Relaxed point defects in AgInTeS (I212121)

Each is one defect in a periodic cell, named by the atoms that it adds and removes. Nearby atoms may have rearranged, and its site needn't be the most stable one. Unless it was free, the lattice is the bulk crystal's, which may come from another functional.

Pd in place of one Ag atom (Ag11In12PdS12Te12, charge +1, atomic moments summing to 1.5 μB), relaxed in r2SCAN+rVV10:
48
Lattice="-3.0086 -9.4774 -5.9744 3.0086 -9.4774 5.9744 -12.0342 0 0" pbc="T T T"
Ag -8.822 -7.823 -4.899
In -5.933 -11.109 -4.616
In -11.956 -11.15 -4.483
Te -4.278 -9.372 -3.15
Te -10.394 -9.381 -3.057
Te -1.769 -6.372 -3.103
Te -1.673 -12.59 -2.895
Te -7.604 -12.509 -2.917
Te -7.667 -6.247 -2.926
In -6.007 -7.9 -1.459
In -12.057 -14.252 -1.425
In -6.058 -14.251 -1.415
In -12.134 -7.941 -1.447
Ag -3.216 -4.731 -1.172
Ag -9.222 -10.967 -1.113
Ag -3.207 -10.966 -1.097
Ag -9.235 -4.699 -1.079
Ag -3.078 -17.305 -1.036
S -7.548 -15.736 -0.033
S -10.522 -12.842 -0.018
S -4.516 -12.83 -0.001
S -7.463 -9.392 -0.045
S -1.54 -9.378 0.027
S -10.564 -6.567 -0.026
S -4.486 -6.544 0.028
S -7.518 -3.104 0.017
S -1.496 -3.14 -0.048
S -4.481 -0.211 -0.008
S -1.433 -15.715 0.105
S -10.582 -0.257 0.119
Pd 0.11 -17.4 0.95
Ag -5.812 -10.978 1.146
Ag 0.205 -10.96 1.067
Ag -5.768 -4.654 1.138
Ag 0.201 -4.698 1.108
In -8.997 -14.265 1.381
In -8.955 -7.935 1.371
In -2.98 -14.2 1.46
In -2.976 -7.928 1.507
Te -7.386 -12.607 2.927
Te -1.346 -12.517 2.925
Te -7.364 -6.249 2.916
Te 1.393 -9.394 3.031
Te -1.321 -6.266 2.989
Te -4.705 -9.39 3.14
In -9.077 -11.11 4.529
In -3.053 -11.088 4.585
Ag -6.392 -7.87 4.952

Pd in place of one Ag atom (Ag11In12PdS12Te12, charge +3), loosely relaxed in r2SCAN+rVV10:
48
Lattice="-3.0086 -9.4774 -5.9744 3.0086 -9.4774 5.9744 -12.0342 0 0" pbc="T T T"
S -13.623 -9.651 -5.823
Ag -8.869 -7.865 -4.889
In -5.919 -11.121 -4.656
In -11.974 -11.136 -4.473
Te -4.278 -9.378 -3.161
Te -1.801 -6.383 -3.183
Te -10.403 -9.385 -3.05
Te -1.69 -12.613 -2.902
Te -7.572 -12.517 -2.923
Te -7.68 -6.263 -2.946
In -12.149 -7.925 -1.472
In -6.038 -14.261 -1.391
In -12 -14.209 -1.435
In -5.98 -7.849 -1.446
Ag -9.139 -10.953 -1.164
Ag -3.184 -4.747 -1.223
Ag -3.167 -10.967 -1.12
Ag -9.185 -4.714 -1.102
S -7.427 -9.376 -0.052
S -10.564 -6.535 -0.068
S -1.47 -3.164 -0.061
S -7.547 -15.751 -0.041
S -10.496 -12.772 -0.033
S -4.522 -12.772 -0.005
S -1.554 -9.351 0.017
S -4.477 -6.475 0.044
S -7.528 -3.081 0.02
S -4.427 -0.151 -0.023
S -1.415 -15.671 0.127
Pd 0.004 -17.396 0.939
Ag 0.149 -10.962 1.038
Ag 0.196 -4.736 1.122
Ag -5.87 -11.004 1.182
Ag -5.819 -4.638 1.189
In -8.994 -14.239 1.337
In -8.954 -7.917 1.325
In -3.013 -14.15 1.484
In -2.97 -7.885 1.51
Te -7.386 -12.631 2.944
Te -1.331 -12.499 2.93
Te -7.355 -6.279 2.921
Te 1.41 -9.41 2.975
Te -1.261 -6.287 3.042
Te -4.681 -9.417 3.128
In -9.074 -11.091 4.535
In -3.015 -11.073 4.633
Ag -6.333 -7.935 4.888
Ag 0.122 -7.833 4.926

Pd in place of one Ag atom (Ag11In12PdS12Te12, charge -1), loosely relaxed in r2SCAN+rVV10:
48
Lattice="-3.0086 -9.4774 -5.9744 3.0086 -9.4774 5.9744 -12.0342 0 0" pbc="T T T"
Ag -8.778 -7.813 -4.858
In -12.013 -11.116 -4.54
In -5.921 -11.081 -4.524
Te -4.299 -9.269 -3.211
Te -10.432 -9.379 -3.052
Te -1.711 -6.288 -2.993
Te -7.654 -12.534 -2.905
Te -7.637 -6.24 -2.879
Te -1.657 -12.552 -2.842
In -12.11 -14.309 -1.386
In -6.066 -14.237 -1.401
In -6.038 -8.022 -1.447
In -12.147 -7.901 -1.415
Ag -3.378 -10.878 -1.158
Ag -9.315 -10.979 -1.087
Ag -9.282 -4.675 -1.098
Ag -3.244 -4.714 -1.138
Ag -3.24 -17.3 -1.016
Ag -9.5 -17.181 -0.903
S -7.508 -15.721 0
S -10.545 -12.897 0.012
S -4.489 -12.865 0.005
S -7.532 -9.439 0.01
S -1.542 -9.409 0.023
S -10.546 -6.564 0.021
S -4.518 -6.596 0.002
S -7.526 -3.113 0.022
S -1.536 -3.142 0
S -4.529 -0.267 0.024
S -1.416 -15.825 0.079
S -10.61 -0.284 0.063
Pd 0.398 -17.301 0.99
Ag 0.23 -10.976 1.098
Ag -5.706 -10.94 1.129
Ag -5.739 -4.661 1.077
Ag 0.232 -4.652 1.138
In -8.987 -14.285 1.44
In -2.925 -14.305 1.399
In -8.966 -7.941 1.437
In -2.984 -7.949 1.474
Te -7.382 -12.552 2.896
Te -1.396 -12.542 2.918
Te -7.375 -6.203 2.892
Te -1.356 -6.248 2.951
Te 1.365 -9.398 3.085
Te -4.719 -9.322 3.167
In -9.089 -11.135 4.574
In -3.102 -11.088 4.558

Pd in place of one Ag atom (Ag11In12PdS12Te12, atomic moments summing to 0.8 μB), loosely relaxed in r2SCAN+rVV10:
48
Lattice="-3.0086 -9.4774 -5.9744 3.0086 -9.4774 5.9744 -12.0342 0 0" pbc="T T T"
Ag -8.79 -7.813 -4.895
In -5.957 -11.134 -4.55
In -11.941 -11.146 -4.457
Te -4.345 -9.337 -3.201
Te -1.737 -6.379 -3.11
Te -10.397 -9.361 -3.033
Te -7.668 -12.546 -2.9
Te -7.671 -6.235 -2.897
Te -1.663 -12.564 -2.847
In -6.03 -7.959 -1.466
In -12.068 -14.256 -1.376
In -6.085 -14.246 -1.394
In -12.151 -7.914 -1.427
Ag -3.199 -4.76 -1.202
Ag -9.276 -10.964 -1.08
Ag -3.312 -10.892 -1.13
Ag -9.296 -4.686 -1.068
Ag -9.482 -17.265 -0.958
Ag -3.21 -17.295 -1.017
S -7.542 -15.718 0.008
S -10.524 -12.858 0.034
S -4.506 -12.846 -0.002
S -7.487 -9.409 -0.009
S -1.542 -9.393 0.033
S -10.566 -6.575 0.019
S -4.497 -6.575 -0.004
S -1.526 -3.161 -0.017
S -7.528 -3.119 0.032
S -4.514 -0.256 0.019
S -1.46 -15.734 0.086
S -10.561 -0.288 0.133
Pd 0.172 -17.37 0.803
Ag -5.717 -10.933 1.128
Ag 0.231 -10.95 1.104
Ag -5.749 -4.68 1.091
Ag 0.234 -4.663 1.133
In -8.96 -7.947 1.417
In -8.97 -14.25 1.464
In -2.973 -14.224 1.46
In -2.984 -7.936 1.492
Te -7.368 -12.536 2.939
Te -1.375 -12.517 2.936
Te -7.378 -6.227 2.921
Te -1.352 -6.24 2.974
Te 1.383 -9.388 3.093
Te -4.709 -9.335 3.168
In -9.085 -11.119 4.598
In -3.094 -11.088 4.582

Pd in place of one Ag atom (Ag11In12PdS12Te12, charge +2, atomic moments summing to 0.7 μB), relaxed in r2SCAN+rVV10:
48
Lattice="-3.0086 -9.4774 -5.9744 3.0086 -9.4774 5.9744 -12.0342 0 0" pbc="T T T"
S -13.596 -9.714 -5.809
Ag -8.853 -7.83 -4.899
In -5.942 -11.12 -4.642
In -11.942 -11.165 -4.436
Te -4.265 -9.38 -3.183
Te -1.778 -6.394 -3.144
Te -10.396 -9.366 -3.043
Te -1.674 -12.613 -2.876
Te -7.597 -12.51 -2.916
Te -7.674 -6.251 -2.94
In -5.989 -7.875 -1.475
In -6.06 -14.253 -1.392
In -12.022 -14.244 -1.405
In -12.141 -7.922 -1.435
Ag -3.2 -4.755 -1.227
Ag -9.192 -10.96 -1.137
Ag -3.185 -10.956 -1.103
Ag -9.217 -4.72 -1.08
S -7.433 -9.385 -0.061
S -1.501 -3.159 -0.06
S -7.571 -15.744 -0.044
S -10.51 -12.804 -0.009
S -4.516 -12.802 -0.005
S -1.559 -9.358 0.034
S -10.564 -6.556 -0.018
S -4.483 -6.512 0.023
S -7.527 -3.106 0.032
S -4.477 -0.189 -0.014
S -1.424 -15.726 0.117
Pd 0.068 -17.436 0.909
Ag 0.172 -10.95 1.07
Ag 0.192 -4.698 1.122
Ag -5.841 -10.995 1.16
Ag -5.788 -4.659 1.169
In -8.949 -7.946 1.349
In -8.987 -14.243 1.376
In -2.992 -14.189 1.46
In -2.985 -7.897 1.518
Te -7.376 -12.612 2.948
Te -1.35 -12.509 2.924
Te -7.358 -6.27 2.921
Te 1.403 -9.397 3.021
Te -1.311 -6.259 3.013
Te -4.712 -9.401 3.144
In -9.084 -11.11 4.539
In -3.052 -11.091 4.616
Ag -6.411 -7.933 4.905
Ag -0.032 -7.827 4.934

One interstitial H atom (Ag12HIn12S12Te12, charge +1), loosely relaxed in r2SCAN+rVV10:
49
Lattice="-3.0086 -9.4774 -5.9744 3.0086 -9.4774 5.9744 -12.0342 0 0" pbc="T T T"
Ag -8.71 -7.852 -4.926
Ag -2.673 -7.865 -4.942
In -5.938 -11.133 -4.557
In -11.938 -11.144 -4.538
Te -10.361 -9.397 -3.087
Te -4.359 -9.382 -3.121
Te -7.64 -12.613 -2.931
Te -1.663 -12.522 -2.879
Te -7.702 -6.257 -2.904
Te -1.634 -6.253 -2.949
In -12.202 -14.395 -1.53
In -6.046 -14.338 -1.472
In -6.077 -7.969 -1.47
In -12.068 -7.956 -1.447
Ag -9.154 -10.983 -1.174
Ag -3.436 -11.024 -1.115
Ag -9.324 -4.688 -1.073
Ag -3.333 -17.309 -1.024
Ag -3.191 -4.741 -1.05
S -7.496 -15.837 -0.07
S -10.41 -13 -0.072
S -1.673 -9.349 -0.139
S -1.496 -15.795 0.031
S -4.533 -12.964 -0.005
S -7.477 -9.448 0
S -10.531 -6.609 0.019
S -4.573 -6.559 -0.018
S -1.492 -3.164 0.011
S -7.531 -3.129 -0.039
S -10.521 -0.352 0.007
S -4.51 -0.323 -0.012
H -11.213 -12.522 0.9
Ag -5.654 -10.972 1.038
Ag -5.817 -4.658 1.054
Ag 0.303 -4.667 1.114
In -2.98 -14.321 1.42
In -8.925 -7.969 1.399
In -3.012 -7.89 1.41
In -8.787 -14.417 1.493
Ag -0.38 -10.451 1.616
Te -1.351 -12.651 2.929
Te -7.306 -12.552 2.873
Te -7.342 -6.261 2.913
Te -1.317 -6.288 2.883
Te -4.658 -9.389 3.062
Te 1.471 -9.313 3.196
In -3.073 -11.121 4.522
In -9.062 -11.204 4.55
Ag -6.333 -7.898 4.91

One interstitial H atom (Ag12HIn12S12Te12, charge -1), loosely relaxed in r2SCAN+rVV10:
49
Lattice="-3.0086 -9.4774 -5.9744 3.0086 -9.4774 5.9744 -12.0342 0 0" pbc="T T T"
In -6.292 -11.25 -4.759
Ag -2.902 -7.941 -4.778
Ag -8.836 -7.644 -4.74
In -12.004 -11.087 -4.532
Te -4.564 -9.555 -3.142
Te -10.381 -9.402 -3.028
Te -1.669 -12.538 -2.871
Te -1.67 -6.276 -2.928
Te -7.636 -6.129 -2.785
Te -7.762 -12.555 -2.746
In -12.092 -14.261 -1.423
In -6.103 -14.267 -1.407
In -12.118 -7.956 -1.433
In -6.053 -7.956 -1.443
Ag -3.359 -10.966 -1.094
Ag -3.239 -4.692 -1.123
Ag -9.295 -10.924 -0.965
Ag -9.399 -4.613 -1.007
S -4.528 -18.851 0.019
S -7.574 -15.741 -0.002
S -1.481 -15.735 0.017
S -10.546 -12.898 0.012
S -4.529 -12.921 0.016
S -1.567 -9.407 -0.034
S -10.549 -6.611 0.013
S -4.526 -6.571 0.018
S -7.592 -3.104 0.046
S -1.47 -3.101 -0.027
H -4.533 -2.8 0.018
S -10.546 -0.229 0.007
S -7.487 -9.401 0.055
Ag 0.233 -10.928 0.997
Ag 0.331 -4.602 1.024
Ag -5.709 -10.958 1.121
Ag -5.804 -4.666 1.145
In -8.996 -14.265 1.438
In -2.947 -14.263 1.431
In -2.992 -7.961 1.469
In -8.967 -7.949 1.453
Te -1.283 -12.562 2.785
Te -1.412 -6.126 2.811
Te -7.387 -12.543 2.891
Te -7.373 -6.263 2.944
Te 1.332 -9.4 3.05
Te -4.481 -9.565 3.167
In -9.085 -11.09 4.548
In -2.757 -11.254 4.795
Ag -6.161 -7.945 4.783
Ag -0.228 -7.652 4.769

One interstitial H atom (Ag12HIn12S12Te12, atomic moments summing to 0.7 μB), loosely relaxed in r2SCAN+rVV10:
49
Lattice="-3.0086 -9.4774 -5.9744 3.0086 -9.4774 5.9744 -12.0342 0 0" pbc="T T T"
Ag -8.804 -7.834 -4.819
Ag -2.858 -7.749 -4.773
In -6.014 -11.148 -4.57
In -12.045 -11.01 -4.552
Te -4.389 -9.446 -3.07
Te -10.428 -9.353 -3.025
Te -1.667 -12.528 -2.91
Te -7.637 -6.219 -2.892
Te -7.695 -12.475 -2.765
Te -1.744 -6.144 -2.795
In -12.073 -14.256 -1.49
In -6.109 -14.273 -1.38
In -6.087 -8.008 -1.434
In -12.136 -7.889 -1.403
Ag -3.247 -10.991 -1.053
Ag -9.254 -4.661 -1.076
Ag -3.415 -4.525 -1.052
Ag -9.392 -10.952 -1.021
S -1.495 -15.727 -0.049
S -10.539 -12.933 0.01
S -4.523 -12.895 0.004
S -7.565 -9.434 0.01
S -1.487 -9.435 0.002
S -4.528 -6.692 0.011
S -10.548 -6.541 0.018
H -4.531 -3.595 0.027
S -7.592 -3.043 0.046
S -1.462 -3.047 -0.019
S -4.529 -0.238 0.011
S -10.544 -0.092 0.013
S -7.547 -15.727 0.082
Ag 0.329 -10.962 1.028
Ag -5.819 -11.008 1.058
Ag 0.196 -4.668 1.13
Ag -5.645 -4.535 1.068
In -2.945 -14.269 1.399
In -2.969 -8.02 1.449
In -8.956 -7.903 1.421
In -9.007 -14.253 1.512
Te -1.367 -12.474 2.798
Te -7.307 -6.155 2.814
Te -7.378 -12.531 2.939
Te -1.423 -6.235 2.918
Te 1.374 -9.368 3.047
Te -4.676 -9.451 3.084
In -3.048 -11.137 4.588
In -9.038 -11.015 4.576
Ag -6.18 -7.745 4.805
Ag -0.239 -7.835 4.853

One In vacancy (Ag16In15S16Te16), relaxed in r2SCAN+rVV10:
63
Lattice="0 12.6366 0 0 -6.3183 11.9488 12.0342 18.9548 0" pbc="T T T"
S 1.568 6.146 0.046
S 10.419 28.502 0.068
Ag 0.065 1.545 1.024
Ag 0.06 7.903 1.123
Ag 6.095 14.239 1.107
Ag 5.981 20.513 1.068
In 2.998 10.988 1.376
In 9.024 23.682 1.393
In 3.011 4.66 1.472
In 9.006 17.409 1.46
Te 4.608 12.654 2.893
Te 7.343 22.104 2.923
Te 1.327 3.103 3.027
Te 4.638 6.308 2.993
Te 1.338 9.499 3.025
Te 7.359 15.826 3.035
Te 10.654 19.009 2.996
Te 10.657 25.279 2.973
In 2.935 7.834 4.564
In 2.896 14.042 4.623
In 9.042 14.247 4.569
In 9.016 20.626 4.603
Ag 5.932 11.06 4.781
Ag 0.032 -1.455 4.924
Ag 5.918 17.37 4.929
Ag 11.726 23.519 4.853
S 1.411 6.356 5.934
S 4.53 9.232 5.946
S 7.474 12.807 5.93
S 4.457 15.556 5.985
S 10.589 15.645 5.996
S 7.531 19.072 5.991
S 1.522 0.103 6.13
S 10.445 21.857 6.131
Ag 3.167 4.813 6.907
Ag 3.152 11.08 6.942
Ag 9.007 11.057 6.893
Ag 9.252 17.559 7.065
In 5.993 7.815 7.425
In 0.028 7.851 7.437
In 6.077 14.265 7.422
Te 0.921 2.449 8.749
Te 1.64 9.549 8.922
Te 7.63 9.482 8.919
Te 10.396 12.543 8.942
Te 7.78 15.922 8.908
Te 10.882 19.456 8.864
Te 4.266 6.273 8.999
Te 4.401 12.678 8.962
In 0.009 -1.467 10.518
In 5.992 4.699 10.504
In 5.984 11.029 10.535
In 11.959 23.422 10.471
Ag 2.77 1.692 10.647
Ag 9.039 20.437 10.71
Ag 9.051 14.197 10.759
Ag 2.789 7.909 10.853
S 4.437 3.219 11.836
S 1.429 5.98 11.849
S 7.522 6.152 11.889
S 4.479 9.565 11.936
S 7.516 12.481 11.921
S 10.553 15.984 11.884

One Ag vacancy (Ag15In16S16Te16), relaxed in r2SCAN+rVV10:
63
Lattice="0 12.6366 0 0 -6.3183 11.9488 12.0342 18.9548 0" pbc="T T T"
S 1.487 6.171 0.005
S 4.549 9.589 0.011
S 7.485 12.524 0.011
S 10.547 28.579 0.005
S 1.484 12.488 0.129
S 10.55 22.263 0.129
Ag 0 7.898 1.175
Ag 5.957 14.243 1.159
Ag 6.077 20.507 1.159
In 2.93 4.688 1.446
In 3.037 11.04 1.404
In 9.105 17.426 1.446
In 8.998 23.71 1.404
Te 1.263 2.937 2.778
Te 10.772 19.177 2.778
Te 4.605 6.297 2.968
Te 1.373 9.504 3.017
Te 4.653 12.625 3.027
Te 7.429 15.817 2.968
Te 7.381 22.126 3.027
Te 10.661 25.246 3.017
In 2.947 14.246 4.519
In 9.087 20.505 4.519
In 2.998 7.892 4.565
In 9.036 14.222 4.565
Ag 0.168 4.607 4.693
Ag 11.866 17.507 4.693
Ag 6.017 17.375 4.817
Ag 6.017 11.057 4.898
S 1.478 6.439 5.946
S 4.491 15.654 5.945
S 10.556 15.675 5.946
S 7.544 19.097 5.945
S 1.482 0.135 5.957
S 4.5 9.315 6.001
S 7.534 12.799 6.001
S 10.553 21.979 5.957
Ag 2.998 4.745 7.103
Ag 2.973 11.056 7.12
Ag 9.061 11.058 7.12
Ag 9.036 17.369 7.103
In 0 1.58 7.386
In 0 7.898 7.382
In 6.038 7.877 7.382
In 5.996 14.237 7.382
Te 1.637 3.161 8.969
Te 4.373 6.326 8.969
Te 1.617 9.474 8.994
Te 7.657 9.48 8.96
Te 4.378 12.634 8.96
Te 10.417 12.64 8.994
Te 7.662 15.788 8.969
Te 10.397 18.953 8.969
In 6.017 4.739 10.537
In 0.062 4.773 10.597
In 6.017 11.057 10.554
In 11.972 17.341 10.597
Ag 3 1.573 10.83
Ag 9.034 20.541 10.83
Ag 2.941 7.839 10.872
Ag 9.093 14.275 10.872
S 4.481 9.629 11.937
S 7.554 12.484 11.937
